Relaxed point defects in InGa3As4 (P-43m)

Each is one defect in a periodic cell, named by the atoms that it adds and removes. Nearby atoms may have rearranged, and its site needn't be the most stable one. Unless it was free, the lattice is the bulk crystal's, which may come from another functional.

One As vacancy (As23Ga18In6, charge -3), loosely relaxed in r2SCAN+rVV10:
47
Lattice="-5.7568 -5.7568 5.7568 -5.7568 5.7568 5.7568 -5.7568 0 -11.5137" pbc="T T T"
As -7.015 -1.274 -10.154
As -7.325 1.487 -7.222
Ga -8.843 -3.083 -5.878
In -5.798 -0.054 -5.771
Ga -8.689 2.907 -5.787
In -10.584 -4.839 -4.835
As -7.358 -1.609 -4.356
As -10.027 1.485 -4.275
Ga -11.653 -3.096 -3.102
Ga -5.821 -2.892 -2.898
Ga -8.669 -0.081 -2.922
Ga -5.745 2.813 -2.919
Ga -11.539 2.911 -2.934
Ga -2.776 0.028 -2.793
As -7.334 -4.349 -1.588
As -10.113 -1.627 -1.631
As -12.995 1.495 -1.587
As -4.27 -1.506 -1.504
As -7.261 1.426 -1.505
As -10.009 4.191 -1.459
As -15.9 -1.266 -1.246
Ga -8.679 -2.918 -0.083
In -11.548 -0.068 -0.092
In -5.728 0.006 0.043
Ga -8.641 2.826 0.022
As -9.99 -4.331 1.489
As -12.978 -1.564 1.484
As -7.299 -1.522 1.452
As -10.068 1.441 1.473
As -4.246 1.554 1.524
As -7.231 4.251 1.504
Ga -14.575 -0.084 2.689
Ga -2.825 -0.032 2.813
Ga -5.835 -2.912 2.899
Ga -8.657 -0.01 2.864
Ga -5.704 2.982 2.988
As -10.037 -1.525 4.235
As -4.273 -1.467 4.16
As -7.254 1.504 4.259
As -7.051 -4.38 4.461
Ga -8.595 -2.908 5.688
In -11.517 0.018 5.725
In -5.759 -0.031 5.743
Ga -8.541 2.973 5.807
As -7.343 -1.461 7.235
As -10.024 1.533 7.236
Ga -8.713 -0.03 8.668

One As vacancy (As23Ga18In6, charge +1), loosely relaxed in r2SCAN+rVV10:
47
Lattice="-5.7568 -5.7568 5.7568 -5.7568 5.7568 5.7568 -5.7568 0 -11.5137" pbc="T T T"
As -7.278 1.413 -7.201
Ga -8.402 -2.654 -6.049
In -11.508 0.017 -5.756
Ga -8.655 2.884 -5.78
In -5.683 -0.031 -5.722
In -10.982 -5.512 -5.244
As -7.268 -1.516 -4.25
As -10.031 1.505 -4.272
As -12.919 4.341 -4.325
Ga -8.659 0.024 -2.904
Ga -11.552 2.889 -2.916
Ga -5.767 2.856 -2.878
Ga -2.782 -0.026 -2.775
Ga -11.827 -2.644 -2.631
As -7.375 -4.343 -1.633
As -13.006 1.428 -1.558
As -9.99 -1.537 -1.521
As -4.276 -1.513 -1.495
As -7.241 1.455 -1.489
As -10.04 4.238 -1.532
As -15.829 -1.426 -1.402
Ga -8.626 -2.964 -0.016
In -11.513 -0.029 -0.004
In -5.743 -0.024 0.038
Ga -8.612 2.882 -0.024
As -13.018 -1.519 1.469
As -7.265 -1.55 1.479
As -10.015 1.485 1.463
As -4.273 1.526 1.52
As -7.24 4.271 1.486
As -9.966 -4.299 1.559
Ga -14.619 -0.013 2.635
Ga -2.866 -0.022 2.808
Ga -5.807 -2.959 2.883
Ga -8.648 -0.034 2.85
Ga -11.523 2.821 2.883
Ga -5.775 2.915 2.926
As -4.319 -1.483 4.201
As -7.263 1.469 4.246
As -10.012 -1.527 4.25
As -7.056 -4.366 4.46
Ga -8.623 -2.942 5.719
In -11.547 -0.008 5.681
Ga -8.591 2.906 5.735
As -7.316 -1.46 7.207
As -10.046 1.516 7.19
Ga -8.755 -0.015 8.612

One As vacancy (As23Ga18In6, charge -1), loosely relaxed in r2SCAN+rVV10:
47
Lattice="-5.7568 -5.7568 5.7568 -5.7568 5.7568 5.7568 -5.7568 0 -11.5137" pbc="T T T"
As -7.176 -1.374 -10.037
Ga -8.675 -0.129 -8.531
As -7.376 1.473 -7.192
As -10.008 -1.692 -7.081
In -5.762 -0.033 -5.821
Ga -8.724 2.925 -5.761
In -11.53 -0.066 -5.732
Ga -8.607 -3.304 -5.539
In -11.254 -5.099 -5.102
As -7.249 -1.573 -4.315
As -10.039 1.475 -4.263
Ga -11.712 -3.173 -3.123
Ga -8.65 -0.082 -2.931
Ga -5.756 2.845 -2.918
Ga -11.504 2.931 -2.917
Ga -2.811 0.006 -2.829
As -10.07 -1.712 -1.711
As -9.952 4.413 -1.683
As -7.232 -4.26 -1.571
As -4.238 -1.476 -1.478
As -12.941 1.477 -1.542
As -7.266 1.455 -1.532
As -15.91 -1.255 -1.252
In -11.432 -0.11 -0.164
Ga -8.653 -2.91 -0.07
Ga -8.626 2.945 -0.092
In -5.748 0.034 0.041
As -12.942 -1.526 1.4
As -10.026 1.498 1.39
As -9.992 -4.311 1.48
As -7.271 -1.515 1.47
As -7.231 4.275 1.484
As -4.266 1.502 1.596
Ga -14.31 0.201 2.51
Ga -8.64 0.026 2.828
Ga -5.8 -2.893 2.926
Ga -11.469 2.904 2.862
Ga -5.742 2.977 2.986
As -10.036 -1.502 4.222
As -7.238 1.483 4.274
As -7.174 -4.305 4.388
Ga -8.668 -2.886 5.741
In -11.497 0.016 5.73
Ga -8.571 2.927 5.778
As -7.366 -1.478 7.272
As -10.021 1.543 7.25
Ga -8.703 0 8.697

One As vacancy (As23Ga18In6, charge +2, atomic moments summing to 0.4 μB), relaxed in r2SCAN+rVV10:
47
Lattice="-5.7568 -5.7568 5.7568 -5.7568 5.7568 5.7568 -5.7568 0 -11.5137" pbc="T T T"
As -7.205 -1.432 -10.048
As -7.307 1.427 -7.212
Ga -8.416 -2.654 -6.061
Ga -8.684 2.882 -5.773
In -5.729 0.004 -5.721
In -11.318 -5.549 -5.551
As -7.273 -1.53 -4.258
As -10.025 1.493 -4.273
Ga -8.649 0.013 -2.905
Ga -5.736 2.835 -2.865
Ga -11.529 2.88 -2.938
Ga -2.831 -0.038 -2.828
Ga -11.829 -2.663 -2.665
As -12.988 1.441 -1.561
As -7.27 -4.257 -1.529
As -10.001 -1.547 -1.543
As -4.275 -1.502 -1.497
As -7.249 1.464 -1.501
As -10.068 4.207 -1.469
As -15.81 -1.428 -1.435
Ga -8.661 -2.925 0.012
In -11.479 -0.001 -0.025
In -5.756 -0.012 0.014
Ga -8.595 2.855 0.011
As -12.952 -1.558 1.429
As -9.984 -4.299 1.536
As -7.272 -1.517 1.468
As -9.994 1.467 1.479
As -4.29 1.521 1.505
As -7.234 4.278 1.487
Ga -5.812 -2.92 2.849
Ga -2.905 -0.009 2.82
Ga -11.478 2.844 2.85
Ga -8.63 -0.03 2.876
Ga -5.779 2.91 2.91
Ga -14.164 -0.295 3.082
As -4.337 -1.478 4.206
As -7.2 -4.286 4.326
As -10.026 -1.506 4.251
As -7.257 1.488 4.254
Ga -8.669 -2.912 5.727
In -11.496 0 5.742
Ga -8.602 2.908 5.727
In -5.761 0.023 5.757
As -7.32 -1.46 7.194
As -10.025 1.536 7.219
Ga -8.721 0.003 8.607

One As vacancy (As23Ga18In6, charge -2, atomic moments summing to 0.6 μB), loosely relaxed in r2SCAN+rVV10:
47
Lattice="-5.7568 -5.7568 5.7568 -5.7568 5.7568 5.7568 -5.7568 0 -11.5137" pbc="T T T"
As -7.054 -1.285 -10.113
Ga -8.605 -0.054 -8.645
As -7.342 1.482 -7.196
Ga -8.775 -3.148 -5.811
In -5.804 -0.048 -5.76
Ga -8.708 2.911 -5.781
In -10.803 -4.921 -4.98
As -7.344 -1.616 -4.341
As -10.031 1.481 -4.27
Ga -11.661 -3.145 -3.09
Ga -5.788 -2.88 -2.9
Ga -8.671 -0.086 -2.92
Ga -5.757 2.83 -2.91
Ga -11.535 2.912 -2.941
Ga -2.777 0.016 -2.791
As -7.306 -4.31 -1.574
As -10.105 -1.657 -1.648
As -12.976 1.483 -1.588
As -4.261 -1.495 -1.496
As -7.268 1.436 -1.514
As -10.023 4.254 -1.515
As -15.892 -1.271 -1.272
Ga -8.679 -2.91 -0.066
In -11.512 -0.073 -0.116
In -5.734 0.019 0.042
Ga -8.634 2.866 -0.012
As -12.976 -1.544 1.449
As -10.055 1.462 1.446
As -9.99 -4.325 1.503
As -7.291 -1.515 1.458
As -4.245 1.536 1.544
As -7.228 4.263 1.498
Ga -14.483 -0.022 2.692
Ga -5.823 -2.905 2.895
Ga -8.654 0.004 2.853
Ga -5.713 2.973 2.978
As -10.033 -1.517 4.235
As -4.275 -1.53 4.233
As -7.247 1.499 4.259
As -7.067 -4.347 4.453
Ga -8.613 -2.898 5.709
In -11.506 0.021 5.728
In -5.766 -0.038 5.756
Ga -8.538 2.969 5.788
As -7.331 -1.48 7.249
As -10.011 1.548 7.234
Ga -8.704 -0.029 8.657

One Ga vacancy (As24Ga17In6, charge -3), loosely relaxed in r2SCAN+rVV10:
47
Lattice="-5.7568 -5.7568 5.7568 -5.7568 5.7568 5.7568 -5.7568 0 -11.5137" pbc="T T T"
As -7.242 -1.465 -10.016
Ga -8.582 0.038 -8.53
As -7.11 1.65 -7.428
As -10.014 -1.498 -7.214
In -5.857 0.057 -5.833
Ga -8.581 2.776 -5.824
In -11.409 -5.7 -5.685
Ga -8.688 -2.98 -5.691
In -11.585 -0.082 -5.669
As -7.259 -1.481 -4.277
As -10.016 1.475 -4.268
As -10.162 -4.104 -4.086
As -12.887 -1.654 -4.102
Ga -5.779 -2.872 -2.898
Ga -2.879 0.035 -2.879
Ga -11.514 2.863 -2.878
Ga -8.693 -0.056 -2.806
As -10.136 -1.654 -1.657
As -7.269 -4.261 -1.506
As -15.764 -1.483 -1.481
As -4.264 -1.487 -1.5
As -13.011 1.474 -1.487
As -7.248 1.499 -1.495
As -10.026 4.29 -1.5
Ga -8.689 -2.792 -0.062
In -11.437 -0.081 -0.092
In -5.749 0.022 0.016
Ga -8.646 2.897 -0.014
As -10.026 -4.264 1.455
As -13.012 -1.493 1.453
As -7.252 -1.488 1.495
As -10.035 1.49 1.471
As -4.24 1.496 1.507
As -7.247 4.272 1.5
Ga -11.521 -2.868 2.847
Ga -14.444 0.042 2.773
Ga -5.754 -2.869 2.908
Ga -8.635 0.024 2.879
Ga -5.734 2.885 2.897
As -7.245 -4.266 4.302
As -10.019 -1.49 4.259
As -7.233 1.49 4.287
In -11.518 0.021 5.739
Ga -8.58 -2.792 5.818
Ga -8.623 2.897 5.77
As -10.022 1.5 7.253
Ga -8.573 -0.056 8.56

One Ga vacancy (As24Ga17In6, charge -2, atomic moments summing to 0.6 μB), loosely relaxed in r2SCAN+rVV10:
47
Lattice="-5.7568 -5.7568 5.7568 -5.7568 5.7568 5.7568 -5.7568 0 -11.5137" pbc="T T T"
As -7.246 -1.456 -10.004
Ga -8.619 0.058 -8.573
As -7.206 1.68 -7.388
As -10.001 -1.495 -7.218
As -10.053 4.297 -7.203
In -5.798 0.097 -5.858
Ga -8.645 2.822 -5.781
In -11.457 -5.654 -5.661
Ga -8.632 -2.954 -5.728
In -11.574 -0.124 -5.651
As -7.221 -1.459 -4.319
As -10.038 1.459 -4.255
As -10.095 -4.057 -4.112
As -12.954 -1.697 -4.104
Ga -14.355 -0.07 -2.911
Ga -8.662 -0.062 -2.853
Ga -2.877 0.026 -2.879
Ga -11.514 2.876 -2.875
As -10.061 -1.679 -1.648
As -7.236 -4.255 -1.501
As -4.255 -1.494 -1.501
As -12.988 1.457 -1.5
As -7.258 1.487 -1.504
As -10.012 4.299 -1.517
In -11.443 -0.12 -0.106
Ga -8.64 -2.818 -0.037
In -5.756 0.01 0.001
Ga -8.647 2.891 -0.019
As -10.032 1.466 1.449
As -10.012 -4.249 1.466
As -13.022 -1.488 1.465
As -7.238 -1.488 1.501
As -4.28 1.503 1.496
As -7.254 4.263 1.5
Ga -14.417 0.071 2.798
Ga -11.513 2.887 2.841
Ga -11.53 -2.874 2.851
Ga -5.739 -2.873 2.903
Ga -8.636 0.014 2.877
Ga -5.76 2.882 2.916
As -7.253 -4.25 4.291
As -10.03 -1.491 4.255
As -7.239 1.461 4.311
Ga -8.628 -2.821 5.791
In -11.512 0.013 5.751
Ga -8.621 2.891 5.776
As -10.007 1.486 7.263

One In vacancy (As24Ga18In5, charge -3), loosely relaxed in r2SCAN+rVV10:
47
Lattice="-5.7568 -5.7568 5.7568 -5.7568 5.7568 5.7568 -5.7568 0 -11.5137" pbc="T T T"
Ga -8.529 -0.082 -8.717
As -9.996 -1.502 -7.272
As -7.269 1.513 -7.263
In -5.779 0.003 -5.769
Ga -8.733 2.952 -5.849
Ga -8.737 -2.97 -5.702
As -10.256 -4.491 -4.496
As -12.752 4.496 -4.509
As -7.269 -1.519 -4.269
As -10.024 1.509 -4.267
Ga -11.461 -2.972 -2.98
Ga -11.603 2.951 -2.968
Ga -5.747 -2.86 -2.859
Ga -8.643 0.002 -2.889
Ga -2.775 0.077 -2.788
As -7.259 -4.275 -1.511
As -10.029 -1.516 -1.52
As -4.225 -1.486 -1.481
As -13.038 1.51 -1.526
As -7.243 1.488 -1.482
As -10.03 4.269 -1.521
Ga -8.633 -2.874 -0.001
In -11.543 0.003 -0.041
In -5.722 0.003 0.037
Ga -8.634 2.913 -0.002
As -10.006 -4.276 1.507
As -13.04 -1.487 1.477
As -7.235 -1.515 1.517
As -10.024 1.489 1.48
As -4.224 1.511 1.519
As -7.235 4.269 1.516
Ga -14.489 0.077 2.782
Ga -11.519 -2.861 2.856
Ga -8.623 0.002 2.885
Ga -5.803 -2.974 2.974
Ga -5.661 2.95 2.96
As -9.996 -1.519 4.265
As -7.238 1.509 4.261
As -7.006 -4.495 4.492
As -4.513 4.494 4.502
Ga -8.524 -2.972 5.693
In -11.486 0.003 5.764
In -5.753 -0.02 5.753
Ga -8.531 2.952 5.841
As -7.267 -1.501 7.264
As -9.993 1.512 7.259
Ga -8.732 -0.085 8.712

One In vacancy (As24Ga18In5, charge -2, atomic moments summing to 0.6 μB), loosely relaxed in r2SCAN+rVV10:
47
Lattice="-5.7568 -5.7568 5.7568 -5.7568 5.7568 5.7568 -5.7568 0 -11.5137" pbc="T T T"
Ga -8.531 -0.106 -8.731
As -7.276 1.481 -7.27
As -10.231 4.481 -6.995
Ga -8.718 2.929 -5.861
Ga -8.69 -2.921 -5.786
In -5.753 0.005 -5.766
As -10.179 -4.371 -4.452
As -7.266 -1.517 -4.278
As -10.021 1.516 -4.273
Ga -11.537 -2.938 -2.955
Ga -11.613 2.938 -2.983
Ga -5.748 -2.868 -2.865
Ga -8.649 -0.001 -2.899
Ga -2.763 0.041 -2.759
As -7.285 -4.283 -1.534
As -10.033 -1.525 -1.527
As -4.224 -1.509 -1.471
As -13.036 1.492 -1.544
As -7.245 1.484 -1.485
As -10.044 4.24 -1.528
Ga -8.636 -2.881 -0.003
In -11.545 0.002 -0.04
In -5.709 0.014 0.032
Ga -8.628 2.906 0.003
As -9.985 -4.286 1.528
As -13.027 -1.521 1.459
As -7.234 -1.506 1.499
As -10.019 1.484 1.48
As -4.217 1.514 1.533
As -7.228 4.258 1.537
Ga -14.478 -0.007 2.781
Ga -11.513 -2.873 2.863
Ga -5.79 -2.947 2.949
Ga -8.617 -0.001 2.891
Ga -5.657 2.948 2.982
As -4.251 -1.483 4.223
As -10.011 -1.505 4.269
As -7.246 1.522 4.27
As -7.027 -4.398 4.496
Ga -8.565 -2.935 5.723
In -11.51 0.005 5.765
In -5.754 -0.01 5.752
Ga -8.541 2.939 5.864
As -7.01 4.478 7.01
As -7.286 -1.479 7.257
As -10.006 1.498 7.27
Ga -8.74 -0.099 8.716

One interstitial As atom (As25Ga18In6, charge +1), relaxed in r2SCAN+rVV10:
49
Lattice="-5.7568 -5.7568 5.7568 -5.7568 5.7568 5.7568 -5.7568 0 -11.5137" pbc="T T T"
As -7.23 1.467 -7.359
Ga -8.676 -2.621 -5.889
Ga -8.698 2.712 -5.884
In -5.718 0.107 -5.78
In -11.444 -5.721 -5.668
As -10.181 -3.818 -4.346
As -7.234 -1.376 -4.285
As -10.065 1.47 -4.268
As -12.98 4.258 -4.262
Ga -8.651 0.038 -2.864
Ga -11.623 2.757 -2.872
Ga -8.624 4.774 -2.897
Ga -11.637 -2.636 -2.778
Ga -5.628 -2.61 -2.84
Ga -2.716 0.057 -2.842
Ga -5.636 2.704 -2.819
As -15.785 -1.467 -1.468
As -13.157 1.503 -1.466
As -10.112 -1.31 -1.406
As -4.148 -1.315 -1.443
As -7.256 1.479 -1.445
As -7.169 -3.82 -1.334
As -10.187 4.009 -1.326
Ga -8.755 -2.653 0.114
In -5.753 0.034 0.056
Ga -8.63 2.781 0.121
In -11.697 0.107 0.16
As -12.837 -1.947 1.322
As -9.891 -4.303 1.5
As -4.262 1.575 1.479
As -7.23 4.28 1.48
As -7.269 -1.396 1.568
As -10.075 1.518 1.616
As -13.822 1.21 2.313
Ga -2.861 0.051 2.747
Ga -5.762 -2.816 2.874
Ga -8.654 0.053 2.949
Ga -5.755 2.919 2.892
As -4.295 -1.324 4.135
As -7.165 -4.192 4.331
As -10.044 -1.476 4.253
As -7.272 1.562 4.272
In -11.584 0.037 5.679
In -5.803 0.031 5.727
Ga -8.65 -2.82 5.758
Ga -8.635 2.929 5.754
As -7.338 -1.376 7.243
As -10.094 1.554 7.197
Ga -8.757 0.06 8.61

One interstitial As atom (As25Ga18In6, charge -1), loosely relaxed in r2SCAN+rVV10:
49
Lattice="-5.7568 -5.7568 5.7568 -5.7568 5.7568 5.7568 -5.7568 0 -11.5137" pbc="T T T"
As -7.286 1.486 -7.255
Ga -8.602 -2.845 -5.765
In -5.815 -0.045 -5.753
Ga -8.668 2.886 -5.771
As -10.057 -4.256 -4.398
As -10.126 1.563 -4.279
As -7.428 -1.336 -4.184
Ga -11.53 -2.96 -2.948
Ga -11.572 2.94 -2.87
Ga -5.799 2.854 -2.913
Ga -2.971 0.023 -2.833
Ga -8.795 0.128 -2.837
Ga -5.923 -2.671 -2.683
As -10.08 -1.576 -1.576
As -10.027 4.4 -1.618
As -7.314 -4.263 -1.478
As -13.033 1.461 -1.529
As -7.314 1.573 -1.511
As -4.334 -1.409 -1.363
Ga -8.678 -2.878 0.023
In -11.552 -0.111 -0.03
Ga -8.737 2.991 0.009
In -5.948 0.031 0.082
As -9.209 0.582 1.018
As -10.933 2.42 0.954
As -10.078 -4.274 1.476
As -13.055 -1.484 1.499
As -1.579 -1.476 1.519
As -4.369 1.469 1.547
As -7.207 -1.656 1.598
As -7.355 4.26 1.57
Ga -14.441 0.101 2.773
Ga -5.711 -3.003 2.933
Ga -2.954 0.014 2.905
Ga -5.845 2.851 2.917
Ga -8.597 -0.204 3.121
As -4.303 4.245 4.235
As -7.303 -4.29 4.31
As -4.285 -1.513 4.273
As -10.113 -1.597 4.364
As -7.312 1.483 4.352
In -5.811 5.686 5.739
Ga -8.706 -2.947 5.83
In -11.63 -0.048 5.772
In -5.789 -0.038 5.785
Ga -8.714 2.878 5.811
As -10.061 1.404 7.234
As -7.291 -1.544 7.256
Ga -8.658 -0.022 8.61

One interstitial As atom (As25Ga18In6, charge -3), loosely relaxed in r2SCAN+rVV10:
49
Lattice="-5.7568 -5.7568 5.7568 -5.7568 5.7568 5.7568 -5.7568 0 -11.5137" pbc="T T T"
As -7.169 1.424 -7.132
In -11.373 -0.037 -5.813
Ga -8.672 2.806 -5.753
As -8.134 -0.703 -5.155
Ga -8.341 -3.1 -5.128
In -5.565 -0.599 -5.114
As -10.196 -4.328 -4.163
As -4.37 1.504 -4.185
As -10.207 1.618 -4.176
As -7.317 -2.763 -2.904
Ga -8.722 -0.014 -2.927
Ga -5.845 2.921 -2.903
Ga -11.707 -2.852 -2.847
Ga -2.814 0.137 -2.827
Ga -11.719 2.918 -2.812
As -7.225 1.425 -1.575
As -10.111 -1.496 -1.52
As -4.022 -1.447 -1.405
As -13.125 1.514 -1.371
As -10.15 4.102 -1.414
As -7.578 -4.536 -1.311
In -5.744 -0.069 -0.072
Ga -8.587 2.759 -0.083
Ga -8.852 -2.949 0.012
In -11.556 -0.013 0.021
As -7.3 -1.579 1.359
As -9.858 1.354 1.437
As -4.314 1.531 1.434
As -13.129 -1.457 1.519
As -1.575 -1.409 1.541
As -7.316 4.291 1.458
Ga -10.799 3.338 2.417
Ga -5.728 -2.765 2.751
Ga -8.541 -0.078 2.847
Ga -5.816 2.903 2.824
Ga -2.955 0.124 2.946
Ga -14.668 -0.151 2.957
As -7.143 -4.149 4.238
As -4.23 -1.568 4.171
As -10.023 -1.503 4.207
As -7.199 1.448 4.248
As -4.297 4.233 4.245
Ga -8.638 -2.854 5.733
In -11.481 -0.034 5.739
In -5.795 5.729 5.731
Ga -8.532 2.836 5.797
As -7.282 -1.404 7.195
As -10.021 1.485 7.216
Ga -8.679 0.012 8.666

One interstitial As atom (As25Ga18In6, charge +2, atomic moments summing to 0.6 μB), loosely relaxed in r2SCAN+rVV10:
49
Lattice="-5.7568 -5.7568 5.7568 -5.7568 5.7568 5.7568 -5.7568 0 -11.5137" pbc="T T T"
As -7.249 -1.479 -10
As -7.247 1.502 -7.318
Ga -8.676 -2.647 -5.887
Ga -8.734 2.765 -5.861
In -5.744 0.124 -5.758
In -11.485 -5.752 -5.705
As -10.171 -3.913 -4.334
As -7.237 -1.391 -4.28
As -10.066 1.483 -4.263
Ga -8.641 0.05 -2.874
Ga -11.636 2.771 -2.888
Ga -8.67 4.804 -2.852
Ga -11.621 -2.668 -2.786
Ga -5.618 -2.628 -2.845
Ga -2.755 0.067 -2.841
Ga -5.653 2.75 -2.786
As -13.146 1.496 -1.473
As -7.172 -3.904 -1.35
As -10.072 -1.35 -1.445
As -4.164 -1.327 -1.436
As -7.258 1.487 -1.446
As -10.216 4.021 -1.304
Ga -8.741 -2.683 0.095
In -5.749 0.044 0.058
In -11.599 0.112 0.066
Ga -8.623 2.789 0.12
As -12.851 -1.845 1.337
As -9.928 -4.272 1.505
As -7.258 -1.413 1.547
As -4.271 1.581 1.491
As -7.251 4.299 1.482
As -10.06 1.507 1.607
As -13.719 1.244 2.215
Ga -2.886 0.064 2.791
Ga -5.766 -2.831 2.876
Ga -8.635 0.042 2.938
Ga -5.777 2.924 2.885
As -4.311 -1.34 4.16
As -7.185 -4.191 4.328
As -10.017 -1.473 4.263
As -7.275 1.564 4.27
In -11.538 0.013 5.711
In -5.809 0.043 5.732
Ga -8.642 -2.827 5.773
Ga -8.637 2.928 5.76
As -7.313 -1.393 7.247
As -10.078 1.554 7.211
Ga -8.738 0.046 8.606
As -10.044 -1.462 10.023

One interstitial As atom (As25Ga18In6, charge -2, atomic moments summing to 0.5 μB), relaxed in r2SCAN+rVV10:
49
Lattice="-5.7568 -5.7568 5.7568 -5.7568 5.7568 5.7568 -5.7568 0 -11.5137" pbc="T T T"
As -7.183 1.443 -7.14
In -11.391 -0.038 -5.811
Ga -8.673 2.814 -5.711
In -5.748 -0.355 -5.371
Ga -8.358 -3.186 -5.119
As -8.27 -0.791 -5.108
As -4.352 1.474 -4.173
As -10.233 1.633 -4.164
As -10.2 -4.387 -4.131
As -7.358 -2.699 -2.915
Ga -8.776 0.029 -2.89
Ga -5.822 2.91 -2.887
Ga -11.661 -2.857 -2.84
Ga -2.771 0.123 -2.841
Ga -11.737 2.943 -2.802
As -7.229 1.433 -1.562
As -10.104 -1.51 -1.486
As -4.02 -1.432 -1.448
As -13.119 1.508 -1.369
As -10.138 4.088 -1.381
As -7.509 -4.515 -1.317
In -5.739 -0.073 -0.076
Ga -8.821 -2.97 0.03
In -11.564 -0.019 0.024
Ga -8.565 2.76 -0.044
As -7.298 -1.569 1.367
As -9.875 1.367 1.446
As -4.302 1.527 1.422
As -13.109 -1.468 1.541
As -1.59 -1.407 1.523
As -7.275 4.287 1.457
Ga -10.851 3.366 2.375
Ga -5.726 -2.776 2.74
Ga -5.785 2.895 2.825
Ga -8.534 -0.06 2.856
Ga -2.968 0.111 2.932
Ga -14.628 -0.16 3.005
As -7.126 -4.162 4.234
As -4.241 -1.557 4.157
As -9.99 -1.516 4.206
As -7.188 1.459 4.243
As -4.273 4.219 4.252
Ga -8.61 -2.865 5.737
In -11.442 -0.053 5.735
In -5.786 5.705 5.722
Ga -8.542 2.828 5.776
As -7.263 -1.424 7.218
As -10.009 1.477 7.215
Ga -8.669 0.006 8.671

One interstitial Ga atom (As24Ga19In6, charge +3), relaxed in r2SCAN+rVV10:
49
Lattice="-5.7568 -5.7568 5.7568 -5.7568 5.7568 5.7568 -5.7568 0 -11.5137" pbc="T T T"
As -7.264 -1.492 -9.997
As -7.315 1.468 -7.235
Ga -8.642 -2.876 -5.901
In -5.664 0.091 -5.854
Ga -8.672 2.882 -5.765
As -10.057 -4.289 -4.288
As -7.216 -1.468 -4.294
As -10.058 1.507 -4.298
Ga -11.674 -2.874 -2.88
Ga -8.634 -2.878 -2.876
Ga -2.855 -0.003 -2.859
Ga -8.64 0.143 -2.878
Ga -11.521 2.878 -2.906
Ga -5.756 2.879 -2.852
As -7.216 -4.292 -1.467
As -10.059 -1.466 -1.464
As -4.223 -1.474 -1.462
As -12.997 1.469 -1.547
As -7.216 1.506 -1.46
As -10.035 4.202 -1.474
In -5.739 -0.009 0.01
Ga -8.601 2.881 0.008
Ga -8.636 -2.871 0.144
In -11.609 0.09 0.095
As -10.034 -4.289 1.548
As -12.996 -1.553 1.475
As -7.223 -1.467 1.52
As -9.959 1.47 1.478
As -4.273 1.498 1.49
As -7.261 4.262 1.511
Ga -5.759 -2.889 2.876
Ga -14.395 -0.134 2.878
Ga -8.608 0.001 2.903
Ga -2.91 -0.001 2.853
Ga -11.358 2.881 2.881
Ga -5.758 2.865 2.875
As -10.007 -1.495 4.239
As -4.294 -1.47 4.235
As -7.263 -4.23 4.26
As -7.243 1.501 4.264
In -5.777 -0.008 5.742
In -5.865 5.659 5.652
Ga -8.663 -2.89 5.757
Ga -8.609 2.869 5.755
In -11.405 -0.098 5.86
As -7.293 -1.474 7.216
As -10.009 1.527 7.253
Ga -8.66 -0.003 8.616
As -10.012 -1.497 10

One interstitial Ga atom (As24Ga19In6, charge +1), loosely relaxed in r2SCAN+rVV10:
49
Lattice="-5.7568 -5.7568 5.7568 -5.7568 5.7568 5.7568 -5.7568 0 -11.5137" pbc="T T T"
As -7.25 -1.487 -10.007
As -7.254 1.49 -7.25
Ga -8.75 -2.774 -5.854
In -5.748 0.019 -5.766
Ga -8.644 2.866 -5.76
As -10.063 -4.285 -4.282
As -7.249 -1.457 -4.264
As -10.032 1.495 -4.261
Ga -11.557 -2.898 -2.912
Ga -8.63 0.037 -2.884
Ga -2.84 0.035 -2.878
Ga -11.548 2.845 -2.884
Ga -5.755 2.865 -2.873
Ga -5.665 -2.779 -2.76
As -9.929 -1.605 -1.594
As -13.021 1.462 -1.5
As -7.253 1.499 -1.482
As -7.244 -4.291 -1.448
As -4.185 -1.412 -1.425
As -10.085 4.158 -1.42
In -11.372 -0.148 -0.139
Ga -8.617 -2.901 0.031
In -5.758 0.03 0.018
Ga -8.615 2.853 0.046
Ga -12.962 1.447 1.446
As -10.02 -4.271 1.498
As -13.004 -1.51 1.488
As -7.249 -1.48 1.483
As -10.014 1.466 1.51
As -4.261 1.527 1.48
As -7.247 4.273 1.503
Ga -5.769 -2.874 2.848
Ga -2.876 0.04 2.841
Ga -8.624 -0.02 2.903
Ga -5.764 2.877 2.875
Ga -14.512 -0.105 2.99
As -4.327 -1.41 4.178
As -7.224 -4.243 4.267
As -10.007 -1.516 4.255
As -7.266 1.51 4.26
As -4.264 4.238 4.253
Ga -8.624 -2.873 5.75
In -5.766 5.715 5.721
In -11.474 -0.04 5.762
In -5.779 0.027 5.752
Ga -8.618 2.882 5.782
As -7.254 -1.478 7.238
As -10.021 1.499 7.247
Ga -8.664 -0.02 8.626

One interstitial Ga atom (As24Ga19In6, charge +2, atomic moments summing to 0.7 μB), relaxed in r2SCAN+rVV10:
49
Lattice="-5.7568 -5.7568 5.7568 -5.7568 5.7568 5.7568 -5.7568 0 -11.5137" pbc="T T T"
As -7.305 1.473 -7.25
Ga -8.646 -2.866 -5.882
In -5.671 0.087 -5.847
Ga -8.66 2.878 -5.773
As -10.068 -4.305 -4.305
As -7.203 -1.443 -4.31
As -10.05 1.52 -4.292
Ga -11.651 -2.87 -2.888
Ga -8.634 -2.875 -2.879
Ga -2.86 -0.004 -2.858
Ga -8.637 0.132 -2.879
Ga -11.529 2.877 -2.898
Ga -5.748 2.878 -2.86
As -7.205 -4.306 -1.45
As -4.227 -1.471 -1.455
As -10.07 -1.445 -1.451
As -13.009 1.478 -1.536
As -7.225 1.52 -1.465
As -10.034 4.2 -1.477
In -5.748 0 0.005
Ga -8.614 2.877 0.019
Ga -8.63 -2.865 0.125
In -11.6 0.087 0.084
As -10.022 -4.277 1.538
As -12.996 -1.551 1.476
As -7.222 -1.466 1.524
As -1.513 -1.499 1.508
As -9.972 1.472 1.494
As -4.269 1.498 1.483
As -7.262 4.254 1.519
Ga -5.76 -2.893 2.876
Ga -14.396 -0.125 2.879
Ga -8.612 -0.001 2.906
Ga -2.906 -0.002 2.85
Ga -11.382 2.889 2.888
Ga -5.758 2.857 2.877
As -10.003 -1.502 4.247
As -4.296 -1.468 4.23
As -7.25 -4.254 4.26
As -7.247 1.499 4.271
Ga -8.647 -2.896 5.75
In -5.767 0 5.747
In -5.837 5.66 5.672
In -11.432 -0.097 5.839
Ga -8.626 2.862 5.764
As -7.288 -1.47 7.211
As -10.022 1.503 7.254
Ga -8.657 -0.005 8.616
As -10.01 -1.505 9.994
